Relaxed surfaces of Mg6Sn2NH (Fm-3m)

Miller indices refer to the conventional cell with roughly a = 8.8 Å. A slab's termination, or an adsorbate's site, needn't be the most stable one. Unless it was free, the lattice is the bulk crystal's, which may come from another functional.

A (111) slab (6 H, 36 Mg, 6 N and 12 Sn atoms), relaxed in r2SCAN:
60
Lattice="6.2153 0 0 0 10.7653 0 0 0 29.5444" pbc="T T F"
H 0 3.587 7.597
Sn 3.108 1.74 8.302
Sn 0 7.241 8.265
Mg 0 1.83 8.51
Mg 1.532 4.454 8.451
Mg 4.683 4.454 8.451
Mg 3.108 7.144 8.469
Mg 1.531 9.9 8.535
Mg 4.685 9.9 8.535
N 3.108 5.356 9.589
N 0 0.029 9.679
Mg 1.522 0.895 10.9
Mg 4.694 0.895 10.9
Mg 3.108 3.621 10.861
Mg 1.59 6.245 10.873
Mg 4.625 6.245 10.873
Mg 0 9.019 10.911
Sn 0 3.611 11.014
Sn 3.108 8.944 10.984
H 3.108 1.777 12.335
H 0 7.192 12.321
Sn 0 0 13.475
Mg 1.505 2.724 13.547
Mg 4.71 2.724 13.547
Mg 0 5.33 13.543
Sn 3.108 5.383 13.456
Mg 1.592 8.091 13.552
Mg 4.623 8.091 13.552
Mg 3.108 10.717 13.555
N 0 3.588 14.772
N 3.108 8.971 14.772
Mg 0 1.847 16.001
Mg 1.505 4.453 15.997
Mg 4.71 4.453 15.997
Mg 3.108 7.225 15.989
Mg 1.592 9.851 15.993
Mg 4.623 9.851 15.993
Sn 3.108 1.794 16.088
Sn 0 7.176 16.069
H 3.108 5.4 17.21
H 0 10.75 17.223
Sn 0 3.566 18.53
Mg 1.522 6.282 18.645
Mg 4.694 6.282 18.645
Mg 0 8.923 18.634
Sn 3.108 8.998 18.561
Mg 1.59 0.932 18.671
Mg 4.625 0.932 18.671
Mg 3.108 3.556 18.684
N 0 7.148 19.865
N 3.108 1.821 19.955
Mg 0 5.347 21.034
Mg 1.531 8.042 21.009
Mg 4.685 8.042 21.009
Mg 3.108 0.033 21.075
Mg 1.532 2.723 21.094
Mg 4.683 2.723 21.094
Sn 3.108 5.437 21.242
Sn 0 10.701 21.279
H 0 3.59 21.947

A (111) slab (3 H, 18 Mg, 3 N and 6 Sn atoms), relaxed in r2SCAN with the first 10 atoms held:
30
Lattice="6.2153 0 0 -3.1077 5.3826 0 0 0 28.2757" pbc="T T F"
Sn 0 0 12.235
Mg -1.506 2.719 12.274
Mg 1.506 2.719 12.274
Mg 0 5.327 12.274
N 0 3.588 13.503
Mg 0 1.85 14.733
Mg -1.506 4.458 14.733
Mg 1.506 4.458 14.733
Sn 3.108 1.794 14.772
H 0 0 16.041
Sn 3.108 1.794 6.969
Mg 0 1.778 7.217
Mg -1.568 4.493 7.217
Mg 1.568 4.493 7.217
N 0 0 8.373
Mg 1.513 0.873 9.639
Mg 4.702 0.873 9.639
Mg 3.108 3.636 9.639
Sn 0 3.588 9.686
H 3.108 1.794 10.942
Sn 0 3.588 17.228
Mg 1.574 0.909 17.435
Mg 4.642 0.909 17.435
Mg 3.108 3.565 17.435
N 3.108 1.794 18.645
Mg -1.535 2.702 19.799
Mg 1.535 2.702 19.799
Mg 0 5.361 19.799
Sn 0 0 19.973
H 0 3.588 20.638

A (221) slab (7 H, 42 Mg, 7 N and 14 Sn atoms), relaxed in r2SCAN with the first 26 atoms held:
70
Lattice="6.2153 0 0 0 18.646 0 0 0 25.9943" pbc="T T F"
H 3.108 1.036 11.509
Mg 1.602 5.681 11.464
Mg 4.613 5.681 11.464
N 0 10.359 11.509
Mg 1.602 15.036 11.555
Mg 4.613 15.036 11.555
Sn 3.108 8.287 12.242
Mg 0 8.351 12.219
Sn 0 17.61 12.242
Mg 3.108 17.546 12.265
Mg 1.506 10.861 12.929
Mg 4.71 10.861 12.929
Mg 1.506 1.57 13.02
Mg 4.71 1.57 13.02
H 0 6.215 12.974
N 3.108 15.538 12.974
Mg 0 4.079 13.73
Sn 3.108 4.144 13.707
Sn 0 13.467 13.707
Mg 3.108 13.531 13.684
N 0 2.072 14.439
H 3.108 11.395 14.439
Mg 1.602 16.04 14.394
Mg 4.613 16.04 14.394
Mg 1.602 6.749 14.485
Mg 4.613 6.749 14.485
Mg 1.617 18.249 7.362
Mg 4.599 18.249 7.362
Sn 3.108 2.212 7.686
Mg 0 2.069 7.965
N 0 0.03 8.594
Mg 1.566 4.696 8.646
Mg 4.65 4.696 8.646
Sn 0 7.333 9.158
Sn 3.108 16.525 9.202
Mg 3.108 7.243 9.408
Mg 0 16.621 9.398
N 3.108 5.217 9.994
Mg 1.535 0.501 10.068
Mg 4.68 0.501 10.068
Mg 1.536 9.868 10.156
Mg 4.68 9.868 10.156
H 0 14.646 10.355
Mg 3.108 3.191 10.743
Sn 3.108 12.393 10.685
Sn 0 3.119 10.782
Mg 0 12.442 10.884
Mg 0 0.01 15.082
Sn 0 9.333 15.073
Sn 3.108 0.003 15.201
Mg 3.108 9.247 15.281
H 0 16.403 15.587
Mg 1.567 2.605 15.826
Mg 4.648 2.605 15.826
N 3.108 7.234 15.942
Mg 1.535 11.885 15.864
Mg 4.68 11.885 15.864
Mg 0 14.428 16.539
Mg 3.108 5.15 16.558
Sn 0 5.139 16.695
Sn 3.108 14.553 16.728
H 3.108 3.215 16.91
Mg 1.526 7.682 17.314
Mg 4.689 7.682 17.314
N 0 12.378 17.361
Mg 0 10.271 17.927
H 0 8.376 18.336
Sn 3.108 10.204 18.267
Mg 1.667 12.735 18.499
Mg 4.548 12.735 18.499

A (331) slab (6 H, 36 Mg, 6 N and 12 Sn atoms), relaxed in r2SCAN with the first 21 atoms held:
60
Lattice="6.2153 0 0 3.1077 13.546 0 0 0 27.3336" pbc="T T F"
H 3.108 0.713 11.65
Mg 1.602 5.336 12.108
Mg 4.613 5.336 12.108
Sn 3.108 12.12 12.154
Mg 6.215 12.054 12.17
N 6.215 9.981 12.659
Mg 6.215 7.909 13.147
Mg 1.506 1.08 13.21
Mg 4.71 1.08 13.21
Sn 3.108 7.842 13.163
H 6.215 5.704 13.667
Mg 4.71 10.327 14.124
Mg 7.721 10.327 14.124
Mg 6.215 3.498 14.187
Sn 3.108 3.565 14.171
N 6.215 1.426 14.675
Mg 1.602 6.071 15.226
Mg 4.613 6.071 15.226
Sn 6.215 12.833 15.179
Mg 3.108 12.899 15.164
H 3.108 10.694 15.683
Mg 4.764 13.343 7.455
Mg 7.667 13.343 7.455
Sn 3.108 2.279 7.986
H 6.215 4.112 8.083
Mg 6.215 2.187 8.287
N 6.215 0.039 8.646
Sn 6.215 11.366 9.029
Mg 1.525 4.666 9.198
Mg 4.691 4.666 9.198
Mg 3.108 11.466 9.233
H 3.108 9.362 9.926
Sn 6.215 7.114 10.084
Mg 1.539 0.38 10.176
Mg 4.676 0.38 10.176
Mg 3.108 7.12 10.204
N 3.108 5.003 10.597
Mg 3.108 2.939 11.095
Mg 4.748 9.577 11.109
Mg 7.682 9.577 11.109
Sn 6.215 2.825 11.231
Mg 1.471 1.799 16.227
Mg 4.745 1.799 16.227
Mg 3.108 8.483 16.203
Sn 6.215 8.589 16.172
N 3.108 6.403 16.707
Mg 3.108 4.276 17.108
Mg 4.677 11.074 17.183
Mg 7.754 11.074 17.183
Sn 6.215 4.32 17.304
H 3.108 2.015 17.424
Mg 1.567 6.746 18.101
Mg 4.649 6.746 18.101
Mg 6.215 13.51 18.136
Sn 6.215 0.02 18.325
N 6.215 11.382 18.691
Mg 6.215 9.288 19.089
Sn 3.108 9.112 19.353
Mg 4.606 11.664 19.978
Mg 7.825 11.664 19.978

A (110) slab (4 H, 24 Mg, 4 N and 8 Sn atoms), relaxed in r2SCAN:
40
Lattice="6.2153 0 0 0 8.7898 0 0 0 26.6543" pbc="T T F"
Mg 1.627 0 7.427
Mg 4.589 0 7.427
Sn 3.108 2.246 8.539
Sn 3.108 6.543 8.539
N 0 0 8.704
Mg 0 2.167 8.787
Mg 0 6.622 8.787
H 0 4.395 8.968
Mg 1.631 4.395 10.148
Mg 4.585 4.395 10.148
Mg 1.533 0 10.262
Mg 4.682 0 10.262
Mg 3.108 2.269 11.728
N 3.108 4.395 11.697
Mg 3.108 6.521 11.728
Sn 0 2.184 11.807
Sn 0 6.606 11.807
H 3.108 0 11.852
Mg 1.598 4.395 13.206
Mg 4.617 4.395 13.206
Mg 1.51 0 13.449
Mg 4.706 0 13.449
Sn 3.108 2.211 14.848
H 0 4.395 14.802
Sn 3.108 6.579 14.848
Mg 0 2.126 14.927
Mg 0 6.664 14.927
N 0 0 14.957
Mg 1.574 4.395 16.393
Mg 4.641 4.395 16.393
Mg 1.477 0 16.506
Mg 4.738 0 16.506
H 3.108 0 17.687
Mg 3.108 2.227 17.867
Mg 3.108 6.562 17.867
N 3.108 4.395 17.951
Sn 0 2.148 18.115
Sn 0 6.641 18.115
Mg 1.481 4.395 19.227
Mg 4.734 4.395 19.227
